Relaxed surfaces of Sr2Pd9Sb3 (C2/c)

Miller indices refer to the conventional cell with roughly a = 14.2 Å, b = 8.1 Å, c = 10.7 Å, beta = 116.2°. A slab's termination, or an adsorbate's site, needn't be the most stable one. Unless it was free, the lattice is the bulk crystal's, which may come from another functional.

A (10-1) slab (54 Pd, 18 Sb and 12 Sr atoms), relaxed in r2SCAN:
84
Lattice="8.0171 0 0 0 13.3442 0 0 0 29.094" pbc="T T F"
Sr 3.338 6.045 7.705
Sr 0.67 12.717 7.705
Pd 4.643 2.462 7.944
Sb 1.928 2.621 7.855
Pd 7.382 9.134 7.944
Sb 2.081 9.293 7.855
Pd 7.382 2.085 8.503
Pd 4.644 8.757 8.503
Pd 6.453 6.606 8.594
Pd 5.572 13.278 8.594
Pd 0.671 4.707 9.001
Pd 3.338 11.379 9.001
Sb 6.03 4.211 9.425
Sb 5.996 10.883 9.425
Pd 3.05 0.9 9.57
Pd 0.958 7.573 9.57
Pd 3.334 3.925 9.849
Pd 0.675 10.598 9.849
Pd 5.421 1.882 10.604
Pd 6.605 8.554 10.604
Pd 4.629 6.427 10.656
Pd 7.396 13.099 10.656
Sr 0.722 2.578 11.237
Sb 2.073 5.848 11.154
Sr 3.286 9.25 11.237
Sb 1.936 12.52 11.154
Pd 7.334 5.683 11.318
Pd 4.692 12.356 11.318
Pd 3.351 0.929 12.772
Sr 4.702 4.126 12.775
Pd 0.658 7.601 12.772
Sr 7.324 10.798 12.775
Sb 6.111 0.831 12.909
Sb 5.915 7.503 12.909
Pd 0.66 0.306 13.379
Pd 3.349 6.978 13.379
Pd 1.423 4.821 13.501
Pd 2.586 11.493 13.501
Pd 7.34 2.887 14.105
Pd 4.686 9.559 14.105
Sb 2.004 2.457 14.547
Pd 7.041 5.793 14.547
Sb 2.004 9.129 14.547
Pd 4.985 12.465 14.547
Pd 4.686 2.027 14.989
Pd 7.34 8.699 14.989
Pd 2.586 0.093 15.593
Pd 1.423 6.765 15.593
Pd 3.349 4.608 15.715
Pd 0.66 11.28 15.715
Sb 5.915 4.083 16.185
Sb 6.111 10.755 16.185
Sr 7.324 0.788 16.319
Pd 0.658 3.985 16.322
Sr 4.702 7.46 16.319
Pd 3.351 10.657 16.322
Pd 7.334 5.902 17.776
Pd 4.692 12.575 17.776
Sr 3.286 2.336 17.857
Sb 2.073 5.738 17.94
Sr 0.722 9.008 17.857
Sb 1.936 12.41 17.94
Pd 4.629 5.159 18.438
Pd 7.396 11.831 18.438
Pd 6.605 3.032 18.49
Pd 5.421 9.704 18.49
Pd 0.675 0.988 19.245
Pd 3.334 7.66 19.245
Pd 0.958 4.013 19.524
Pd 3.05 10.685 19.524
Sb 5.996 0.702 19.669
Sb 6.03 7.375 19.669
Pd 3.338 0.206 20.093
Pd 0.671 6.879 20.093
Pd 6.453 4.979 20.5
Pd 5.572 11.652 20.5
Pd 4.644 2.829 20.591
Pd 7.382 9.501 20.591
Sb 2.081 2.293 21.239
Pd 7.382 2.452 21.15
Sb 1.928 8.965 21.239
Pd 4.643 9.124 21.15
Sr 3.338 5.541 21.389
Sr 0.67 12.213 21.389

A (001) slab (36 Pd, 12 Sb and 8 Sr atoms), relaxed in r2SCAN with the first 28 atoms held:
56
Lattice="8.0171 0 0 -4.0086 7.036 0 0 0 32.899" pbc="T T F"
Pd 3.356 5.851 12.476
Pd -0.678 3.512 12.629
Pd 3.34 1.176 13.037
Sb 6.108 1.197 13.239
Sb 2.004 3.518 13.23
Sb -2.1 5.839 13.222
Pd 0.669 5.86 13.423
Pd 4.686 3.524 13.832
Pd 0.653 1.185 13.985
Pd 4.988 1.188 15.618
Pd 2.599 2.618 15.648
Sr -0.716 3.615 15.648
Sr 3.293 5.797 15.588
Pd -1.41 6.794 15.588
Pd 0.653 1.192 17.251
Pd 0.678 5.888 17.404
Pd 4.677 3.552 17.813
Sb 6.108 1.179 17.997
Sb 1.909 3.574 18.014
Sb -2.004 5.894 18.006
Pd 3.34 1.201 18.198
Pd 3.331 5.901 18.607
Pd -0.653 3.561 18.76
Sr 0.716 1.138 20.363
Pd 5.419 2.134 20.364
Pd 3.029 3.565 20.393
Pd -2.599 4.995 20.423
Sr 0.716 5.992 20.423
Pd 4.661 3.567 7.933
Pd 0.623 1.169 7.952
Sb 6.016 1.224 8.421
Sb 2.004 3.485 8.366
Sb -2.058 5.877 8.426
Pd 0.68 5.861 8.481
Pd 3.325 1.191 8.772
Pd -0.692 3.515 8.944
Pd 3.358 5.874 9.081
Pd 5.448 0.27 10.842
Sr 4.644 3.407 10.839
Pd 1.462 4.422 10.802
Pd -0.966 5.881 10.843
Sr 0.77 1.208 10.873
Pd -0.673 3.565 22.063
Pd 3.352 1.237 22.226
Pd 3.342 5.905 22.417
Sb 1.879 3.495 22.747
Sb 6.042 1.238 22.758
Sb -1.878 5.968 22.755
Pd 4.685 3.567 23.061
Pd 0.695 1.234 23.5
Pd 0.65 5.897 23.535
Pd 2.605 4.475 24.978
Pd -3.072 5.85 24.988
Pd 6.564 0.238 25.059
Sr -0.752 3.57 25.197
Sr 3.39 1.3 25.25

A (11-1) slab (36 Pd, 12 Sb and 8 Sr atoms), relaxed in r2SCAN:
56
Lattice="8.0978 0 0 0.0005 10.6068 0 0 0 27.772" pbc="T T F"
Sr 0.682 7.91 7.861
Pd 3.564 9.414 8.51
Sb 6.182 10.162 8.541
Sb 2.016 4.808 8.69
Pd 4.754 4.999 8.749
Pd 5.841 7.607 8.704
Pd 7.5 5.298 9.002
Pd 0.762 0.167 9.115
Sr 3.535 1.682 9.45
Pd 3.15 6.964 9.772
Pd 0.781 3.068 10.345
Pd 6.627 1.227 10.512
Sb 6.149 3.78 10.7
Pd 7.49 8.998 10.729
Sb 2.124 9.174 10.757
Pd 3.419 4.332 11.042
Pd 4.811 9.441 10.967
Pd 5.626 6.361 11.052
Sr 0.664 5.922 11.736
Pd 0.986 0.632 11.941
Pd 4.768 2.18 12.501
Pd 3.462 7.489 12.558
Sb 2.169 2.8 12.768
Pd 7.499 2.931 12.875
Sb 6.144 8.086 12.969
Pd 6.628 0.065 13.055
Pd 0.751 8.633 13.13
Sr 4.849 4.883 13.911
Sr 3.41 10.271 13.861
Pd 7.508 6.521 14.642
Pd 1.63 4.482 14.716
Sb 2.115 7.068 14.803
Pd 0.76 1.616 14.897
Sb 6.09 1.748 15.004
Pd 4.797 7.665 15.214
Pd 3.491 2.368 15.271
Pd 7.273 3.915 15.831
Sr 7.595 9.232 16.036
Pd 4.84 0.216 16.73
Pd 2.633 8.793 16.72
Pd 3.448 5.713 16.805
Sb 6.136 5.98 17.015
Pd 0.77 6.156 17.043
Sb 2.11 0.767 17.072
Pd 1.632 3.32 17.26
Pd 7.477 1.48 17.427
Pd 5.109 8.19 18
Sr 4.724 2.865 18.322
Pd 7.496 4.38 18.657
Pd 0.76 9.856 18.77
Pd 3.505 10.155 19.023
Pd 2.418 7.547 19.068
Sb 6.243 10.347 19.082
Sb 2.077 4.992 19.231
Pd 4.696 5.741 19.262
Sr 7.577 7.244 19.911

A (11-2) slab (54 Pd, 18 Sb and 12 Sr atoms), relaxed in r2SCAN with the first 30 atoms held:
84
Lattice="8.0978 0 0 3.9692 15.0099 0 0 0 28.4535" pbc="T T F"
Sr 8.732 3.625 11.888
Pd 7.467 6.826 12.133
Sb 2.065 6.949 12.281
Pd 4.761 7.073 12.429
Sr 3.496 10.274 12.673
Pd 4.74 13.434 12.872
Sb 10.068 13.499 13.058
Pd 3.424 4.672 13.181
Pd 6.602 9.487 13.244
Sr 4.852 1.81 13.464
Pd 7.447 13.945 13.48
Sb 6.115 5.09 13.825
Pd 8.811 11.302 13.903
Pd 1.598 1.166 13.955
Pd 8.841 5.532 14.229
Pd 9.087 8.433 14.191
Sb 6.114 11.767 14.497
Pd 7.27 0.092 14.803
Pd 7.516 2.993 14.764
Pd 6.662 7.358 15.038
Pd 3.418 12.233 15.091
Sb 2.144 3.435 15.169
Sr 3.407 6.715 15.53
Pd 4.781 9.59 15.514
Pd 5.627 14.048 15.75
Pd 4.836 3.853 15.813
Sb 10.259 10.036 15.936
Pd 7.488 10.1 16.122
Sr 8.733 13.261 16.321
Pd 3.498 1.452 16.565
Sb 6.121 12.353 7.934
Pd 3.375 12.468 8.004
Sr 3.46 0.553 8.136
Sb 2.009 3.876 8.623
Pd 8.731 12.771 8.585
Pd 4.74 4.001 8.712
Pd 7.526 10.227 8.932
Pd 10.566 14.853 8.942
Sr 8.76 7.068 8.981
Pd 7.482 4.207 9.123
Sb 10.165 10.433 9.26
Pd 0.752 1.67 9.511
Pd 4.758 10.698 9.546
Pd 5.806 6.409 9.74
Pd 4.949 13.79 9.829
Sb 6.124 2.105 10.015
Pd 3.403 8.305 10.268
Pd 3.153 5.46 10.434
Pd 3.412 2.493 10.571
Sb 6.123 8.782 10.68
Pd 10.67 12.642 10.673
Pd 8.725 14.884 11.004
Sr 7.299 12.043 11.211
Pd 8.845 9.171 11.296
Pd 5.601 4.3 11.379
Sb 2.169 0.386 11.504
Pd 7.489 0.51 11.745
Sb 6.181 1.532 16.732
Pd 0.779 1.651 16.843
Sr 7.617 4.843 17.147
Pd 8.862 7.966 17.183
Sb 6.089 8.122 17.476
Pd 2.666 4.231 17.611
Pd 11.469 14.335 17.652
Pd 3.48 8.608 17.908
Sr 4.877 11.471 17.883
Pd 9.62 10.941 18.345
Sb 6.173 14.709 18.293
Pd 4.826 6.023 18.442
Pd 5.106 3.069 18.561
Pd 4.862 0.196 18.735
Sb 2.121 6.414 18.999
Pd 7.229 9.822 19.057
Pd 2.427 2.102 19.232
Pd 7.545 12.634 19.267
Pd 7.458 6.875 19.475
Sb 10.193 13.097 19.697
Pd 8.86 4.322 19.894
Pd 9.652 8.709 19.898
Sr 7.597 1.435 19.989
Pd 4.717 13.46 20.036
Pd 3.509 4.501 20.29
Sb 6.236 4.657 20.396
Sr 4.817 8.124 20.663
